Relaxed crystal structures

Mg4CdSe5 (Cmc21), relaxed in r2SCAN+rVV10:
{"group": "Cmc2_1", "cell": {"a": 21.138, "b": 7.321, "c": 6.848}, "sites": [["Cd", "4a", 0, 0.33, 0], ["Mg", "8b", 0.2011, 0.334, -0.0006], ["Mg", "8b", 0.3984, 0.3333, -0.0006], ["Se", "4a", 0, 0.3247, 0.3872], ["Se", "8b", 0.2002, 0.3351, 0.3755], ["Se", "8b", 0.3968, 0.3367, 0.3743]]}
